Relaxed point defects in La8Sc8SbAsBr2Se12S8 (P1)

Each is one defect in a periodic cell, named by the atoms that it adds and removes. Nearby atoms may have rearranged, and its site needn't be the most stable one. Unless it was free, the lattice is the bulk crystal's, which may come from another functional.

One Sc vacancy (As2Br4La16S16Sb2Sc15Se24, net moment 1 μB), relaxed in r2SCAN:
79
Lattice="-9.1783 0.0116 -10.2019 -19.4133 9.6709 -10.2018 -17.2229 9.6935 -30.6049" pbc="T T T"
S -40.826 16.868 -45.596
Se -37.363 15.09 -43.499
La -39.836 16.869 -42.937
Se -34.372 14.002 -41.598
Sc -31.845 14.525 -40.923
S -36.173 16.992 -40.41
La -29.108 12.181 -38.789
Se -32.766 15.021 -38.387
Br -26.332 10.225 -38.254
La -35.132 16.835 -37.699
Se -29.741 13.947 -36.444
Sc -22.095 9.631 -35.786
Sc -32.317 14.436 -35.789
Sc -27.179 14.48 -35.78
Se -24.632 9.029 -35.164
Se -34.916 14.964 -35.093
S -26.821 12.097 -35.045
La -29.374 12.079 -33.657
La -24.237 12.149 -33.731
Se -21.713 10.147 -33.155
Se -31.905 13.872 -33.191
Sb -25.726 10.162 -31.607
S -28.562 12.227 -30.989
Sc -23.079 9.566 -30.85
Sc -17.651 9.631 -30.825
Sc -27.816 14.538 -30.692
S -22.466 12.001 -30.044
Se -30.393 15.159 -29.955
Br -20.248 9.113 -29.898
S -32.46 12.06 -29.815
La -25.026 12.106 -28.761
La -29.892 12.159 -28.561
Se -23.644 9.047 -28.197
Se -27.342 13.972 -28.059
Br -27.391 10.185 -28.022
La -20.979 7.184 -27.524
S -18.37 7.237 -26.284
Se -20.535 10.169 -26.224
S -23.832 12.026 -26.119
Sc -23.159 9.622 -25.591
Sc -18.007 9.612 -25.339
S -22.414 7.226 -25.079
Se -25.754 9.081 -24.884
S -28.008 12.034 -24.834
La -25.341 12.041 -23.714
Se -22.631 10.185 -22.973
As -18.651 9.261 -22.771
La -16.484 7.069 -22.553
La -21.319 7.271 -22.386
S -13.874 7.134 -21.278
Se -16.016 3.938 -21.149
Sb -26.344 10.408 -21.12
Sc -13.459 4.746 -20.485
Sc -23.686 9.688 -20.49
S -17.802 6.979 -20.021
Br -21.144 9.063 -19.706
Se -24.721 9.058 -17.992
Se -14.429 5.33 -17.95
La -16.851 7.123 -17.425
La -22.096 7.185 -17.394
S -19.47 7.196 -16.218
Se -11.428 4.268 -16.059
Se -21.686 10.164 -16.131
Sc -14.006 4.829 -15.316
Sc -8.901 4.782 -15.333
Sc -19.203 9.547 -15.235
Se -16.597 5.385 -14.691
La -11.219 2.289 -13.399
As -20.207 9.013 -12.883
Se -9.886 5.294 -12.842
Se -13.56 4.255 -12.747
La -17.538 7.226 -12.363
S -14.851 7.271 -11.089
S -10.416 2.337 -10.626
Sc -9.423 4.714 -10.203
Se -12.077 5.356 -9.535
La -6.477 2.414 -8.148
Se -9.045 4.1 -7.639
S -5.45 2.381 -5.514
